Relaxed crystal structures

Pt2Ge3 (Pnma), relaxed in r2SCAN+rVV10:
{"group": "Pnma", "cell": {"a": 16.367, "b": 3.424, "c": 6.204}, "sites": [["Pt", "4c", 0.0066, 0.25, 0.1958], ["Pt", "4c", 0.3296, 0.25, 0.2085], ["Ge", "4c", 0.0706, 0.25, 0.5609], ["Ge", "4c", 0.2686, 0.25, 0.8412], ["Ge", "4c", 0.3877, 0.25, 0.5883]]}

Sc3Pt2 (I4/mmm), relaxed in r2SCAN+rVV10:
{"group": "I4/mmm", "cell": {"a": 3.336, "c": 16.834}, "sites": [["Sc", "2a", 0, 0, 0], ["Sc", "4e", 0, 0, 0.1858], ["Pt", "4e", 0, 0, 0.4061]]}

Pt2Te3 (R-3m), relaxed in r2SCAN+rVV10:
{"group": "R-3m", "cell": {"a": 3.965, "c": 63.05}, "sites": [["Pt", "6c", 0, 0, 0.2792], ["Pt", "6c", 0, 0, 0.1549], ["Te", "6c", 0, 0, 0.032], ["Te", "6c", 0, 0, 0.4097], ["Te", "6c", 0, 0, 0.4687]]}
